Relaxed structures: Pm-3m BaZrO3(110) on Fd-3m Y2Ti2O7(110)

3 cells of BaZrO3(110) on 1 of Y2Ti2O7(110), with [1-11] along [1-10]; the film is strained by −1.9% and −1.9% in the plane and +1.3% along its normal. The learned potential PET-MAD placed the film on the substrate, for up to three pairs of terminations. DFT then relaxed up to 6 Å on each side of the interface, with the rest of the substrate held and the rest of the film rigid, and the same atoms of each slab alone.

The interface (21 Ba, 147 O, 24 Ti, 24 Y and 21 Zr atoms), relaxed in r2SCAN+rVV10:
237
Lattice="7.1271 0 0 0 10.0793 0 0 0 56" pbc="T T F"
O 2 2.576 6.531
O 5.124 2.575 6.528
Y 7.125 4.025 6.848
Ti 3.562 3.559 6.884
O 2.16 5.068 7.065
O 4.972 5.071 7.065
O 0.002 5.932 8.151
O 0 9.928 8.422
O 3.562 0.152 8.472
Y 1.793 1.359 8.505
Y 5.333 1.358 8.506
O 7.126 2.785 8.544
O 3.564 7.019 8.463
O 3.563 3.017 8.6
Ti 1.869 6.147 8.556
Ti 5.257 6.149 8.555
O 1.45 7.645 9.817
O 5.677 7.645 9.817
O 2 5.03 9.987
O 5.125 5.031 9.986
Y 3.565 8.757 10.005
Ti 0 8.946 9.986
Y 0.001 3.649 10.502
Ti 3.565 3.728 10.46
O 1.444 0.04 10.618
O 5.68 0.04 10.614
O 2.118 2.55 10.662
O 5.009 2.55 10.663
O 3.562 7.64 12
O 3.566 0.519 12.127
Ti 1.795 1.181 12.096
Ti 5.347 1.183 12.096
O 0 2.076 12.108
O 3.563 4.652 12.057
O 7.125 5.097 12.115
Y 5.402 6.449 12.062
Y 1.722 6.451 12.06
O 7.126 8.039 12.064
O 1.461 0 13.541
O 5.666 0 13.541
O 2.103 2.52 13.541
O 5.024 2.52 13.541
Y 0 3.78 13.862
Ti 3.564 3.78 13.862
Ti 0 8.819 13.862
Y 3.564 8.819 13.862
O 2.103 5.04 14.182
O 5.024 5.04 14.182
O 1.461 7.559 14.182
O 5.666 7.559 14.182
O 3.564 0 15.643
Y 1.782 1.26 15.643
Y 5.345 1.26 15.643
O 0 2.52 15.643
O 3.564 2.974 15.643
O 0 5.494 15.643
Ti 1.782 6.3 15.643
Ti 5.345 6.3 15.643
O 3.564 7.106 15.643
O 0 9.625 15.643
O 2.103 5.04 17.104
O 5.024 5.04 17.104
O 1.461 7.559 17.104
O 5.666 7.559 17.104
Y 0 3.78 17.425
Ti 3.564 3.78 17.425
Ti 0 8.819 17.425
Y 3.564 8.819 17.425
O 1.461 0 17.746
O 5.666 0 17.746
O 2.103 2.52 17.746
O 5.024 2.52 17.746
O 3.564 0.454 19.207
Ti 1.782 1.26 19.207
Ti 5.345 1.26 19.207
O 0 2.066 19.207
O 3.564 4.586 19.207
O 0 5.04 19.207
Y 1.782 6.3 19.207
Y 5.345 6.3 19.207
O 3.564 7.559 19.207
O 0 8.013 19.207
O 1.461 0 20.668
O 5.666 0 20.668
O 2.103 2.52 20.668
O 5.024 2.52 20.668
Y 0 3.78 20.989
Ti 3.564 3.78 20.989
Ti 0 8.819 20.989
Y 3.564 8.819 20.989
O 2.103 5.04 21.31
O 5.024 5.04 21.31
O 1.461 7.559 21.31
O 5.666 7.559 21.31
O 3.533 0.046 22.739
Y 1.804 1.364 22.677
Ti 5.354 6.258 22.731
O 3.561 7.084 22.736
Y 5.294 1.372 22.776
O 0.003 2.579 22.818
O 3.553 3.006 22.777
O 7.124 5.503 22.768
Ti 1.778 6.233 22.778
O 0.037 9.668 22.781
O 1.394 7.635 24.052
O 5.652 7.586 24.168
O 2.151 5.077 24.284
O 5 5.097 24.255
Y 3.462 8.673 24.394
Ti 7.106 8.72 24.444
O 5.607 0.01 24.753
Y 0.033 3.787 24.76
Ti 3.601 3.911 24.782
O 5.061 2.597 24.914
O 2.118 2.578 24.972
O 1.427 10.021 25.027
Ti 5.429 1.128 26.144
Ti 1.733 1.238 26.225
O 3.512 7.608 26.175
O 3.588 0.687 26.345
Y 5.351 6.372 26.26
O 7.029 7.973 26.331
O 0.012 2.023 26.365
O 7.105 5.108 26.426
O 3.674 4.628 26.524
Y 1.87 6.064 26.891
O 5.826 10.043 27.561
Ti 0.345 8.964 27.851
Y 3.706 9.064 27.891
O 1.579 0.344 28.028
O 1.816 7.852 28.158
O 4.689 6.951 28.468
O 1.776 5.097 28.986
O 4.151 1.722 29.128
Ba 4.151 4.243 29.245
O 6.797 8.575 29.471
O 3.86 9.128 30.139
O 1.433 2.393 30.284
Ba 6.32 0.878 30.396
Zr 2.86 0.969 30.396
Zr 0.646 4.26 30.447
O 6.343 5.714 30.411
Zr 5.264 7.44 30.377
Ba 1.686 7.455 30.636
O 6.349 3.272 31.762
O 3.981 6.657 31.809
O 1.59 9.974 31.786
O 3.919 1.539 31.988
O 1.601 4.934 31.995
O 6.274 8.289 32.031
Zr 5.226 2.526 33.34
O 6.403 0.819 33.392
Zr 2.895 5.832 33.415
Ba 6.402 5.844 33.414
O 1.66 7.509 33.431
Zr 0.454 9.211 33.37
Ba 4.031 9.22 33.428
Ba 1.66 2.471 33.456
O 4.035 4.162 33.532
O 4.039 1.649 34.89
O 6.413 3.326 34.887
O 1.664 5.009 34.89
O 4.037 6.686 34.887
O 6.415 8.368 34.89
O 1.661 10.045 34.887
Zr 2.849 0.806 36.39
Ba 6.414 0.807 36.39
O 1.661 2.486 36.389
Zr 0.474 4.166 36.39
Ba 4.038 4.167 36.39
O 6.412 5.845 36.389
Ba 1.662 7.527 36.39
Zr 5.225 7.526 36.39
O 4.037 9.205 36.389
O 4.037 1.646 37.893
O 6.415 3.329 37.896
O 1.661 5.006 37.893
O 4.039 6.688 37.896
O 6.413 8.366 37.893
O 1.664 10.048 37.896
O 6.412 0.806 39.395
Ba 1.662 2.487 39.396
Zr 5.225 2.486 39.396
O 4.037 4.165 39.395
Zr 2.849 5.846 39.396
Ba 6.414 5.847 39.396
O 1.661 7.525 39.395
Zr 0.474 9.206 39.396
Ba 4.038 9.206 39.396
O 4.039 1.649 40.902
O 6.413 3.326 40.898
O 1.664 5.009 40.902
O 4.037 6.686 40.898
O 6.415 8.368 40.902
O 1.661 10.045 40.898
Zr 2.849 0.806 42.402
Ba 6.414 0.807 42.402
O 1.661 2.486 42.401
Zr 0.474 4.166 42.402
Ba 4.038 4.167 42.402
O 6.412 5.845 42.401
Ba 1.662 7.527 42.402
Zr 5.225 7.526 42.402
O 4.037 9.205 42.401
O 4.037 1.646 43.904
O 6.415 3.329 43.908
O 1.661 5.006 43.904
O 4.039 6.688 43.908
O 6.413 8.366 43.904
O 1.664 10.048 43.908
O 6.39 0.789 45.419
Ba 1.669 2.487 45.371
Zr 5.255 2.506 45.422
O 4.014 4.149 45.419
Ba 6.42 5.846 45.371
Zr 2.88 5.866 45.422
O 1.638 7.508 45.419
Zr 0.504 9.225 45.422
Ba 4.044 9.206 45.371
O 3.907 1.554 46.764
O 1.531 4.913 46.764
O 6.282 8.273 46.764
O 6.34 3.275 47.003
O 3.964 6.635 47.003
O 1.589 9.995 47.003
Ba 6.461 0.837 48.439
Zr 3.029 0.93 48.417
Ba 4.085 4.197 48.439
Zr 0.654 4.29 48.417
Ba 1.709 7.556 48.439
Zr 5.405 7.65 48.417
O 1.503 2.371 48.603
O 6.254 5.731 48.603
O 3.878 9.091 48.603
O 4.337 1.858 49.478
O 1.961 5.218 49.478
O 6.712 8.578 49.478

The strained slab of Pm-3m BaZrO3(110) alone (21 Ba, 63 O and 21 Zr atoms), relaxed in r2SCAN+rVV10:
105
Lattice="7.1271 0 0 0 10.0793 0 0 0 33.6" pbc="T T F"
O 4.315 1.843 6.726
O 1.939 5.201 6.725
O 6.69 8.561 6.725
O 1.487 2.362 7.596
O 6.239 5.723 7.6
O 3.861 9.082 7.594
Ba 6.444 0.828 7.744
Ba 4.068 4.188 7.744
Ba 1.692 7.547 7.741
Zr 3.008 0.918 7.786
Zr 0.632 4.277 7.787
Zr 5.382 7.638 7.786
O 6.332 3.268 9.194
O 3.955 6.629 9.194
O 1.581 9.988 9.195
O 3.895 1.544 9.439
O 1.52 4.903 9.439
O 6.268 8.268 9.439
O 6.381 0.784 10.782
Ba 1.656 2.481 10.826
Zr 5.242 2.498 10.774
O 4.005 4.143 10.78
Ba 6.407 5.842 10.825
Zr 2.866 5.858 10.774
O 1.627 7.501 10.78
Zr 0.491 9.218 10.774
Ba 4.031 9.202 10.827
O 4.03 1.641 12.295
O 6.403 3.318 12.292
O 1.654 5.001 12.295
O 4.027 6.678 12.292
O 6.405 8.361 12.295
O 1.652 10.038 12.292
Zr 2.84 0.799 13.795
Ba 6.404 0.799 13.796
O 1.651 2.478 13.795
Zr 0.464 4.159 13.795
Ba 4.028 4.159 13.796
O 6.403 5.838 13.795
Ba 1.653 7.519 13.796
Zr 5.215 7.518 13.795
O 4.027 9.197 13.795
O 4.027 1.638 15.298
O 6.405 3.321 15.301
O 1.652 4.998 15.298
O 4.03 6.681 15.301
O 6.403 8.358 15.298
O 1.654 10.04 15.301
O 6.403 0.798 16.801
Ba 1.653 2.479 16.802
Zr 5.215 2.479 16.801
O 4.027 4.158 16.801
Zr 2.84 5.838 16.801
Ba 6.404 5.839 16.802
O 1.651 7.518 16.801
Zr 0.464 9.198 16.801
Ba 4.028 9.199 16.802
O 4.03 1.641 18.307
O 6.403 3.318 18.304
O 1.654 5.001 18.307
O 4.027 6.678 18.304
O 6.405 8.361 18.307
O 1.652 10.038 18.304
Zr 2.84 0.799 19.807
Ba 6.404 0.799 19.808
O 1.651 2.478 19.807
Zr 0.464 4.159 19.807
Ba 4.028 4.159 19.808
O 6.403 5.838 19.807
Ba 1.653 7.519 19.808
Zr 5.215 7.518 19.807
O 4.027 9.197 19.807
O 4.027 1.638 21.31
O 6.405 3.321 21.313
O 1.652 4.998 21.31
O 4.03 6.681 21.313
O 6.403 8.358 21.31
O 1.654 10.04 21.313
O 6.38 0.781 22.825
Ba 1.659 2.479 22.776
Zr 5.246 2.498 22.827
O 4.005 4.141 22.825
Ba 6.41 5.839 22.776
Zr 2.87 5.858 22.827
O 1.629 7.501 22.825
Zr 0.494 9.218 22.827
Ba 4.035 9.198 22.776
O 3.897 1.546 24.169
O 1.521 4.906 24.169
O 6.273 8.265 24.169
O 6.331 3.268 24.408
O 3.955 6.627 24.408
O 1.579 9.987 24.408
Ba 6.451 0.829 25.844
Zr 3.02 0.922 25.823
Ba 4.075 4.189 25.844
Zr 0.644 4.282 25.823
Ba 1.7 7.549 25.844
Zr 5.395 7.642 25.823
O 1.493 2.364 26.009
O 6.244 5.723 26.009
O 3.869 9.083 26.009
O 4.327 1.85 26.883
O 1.951 5.21 26.883
O 6.703 8.57 26.883
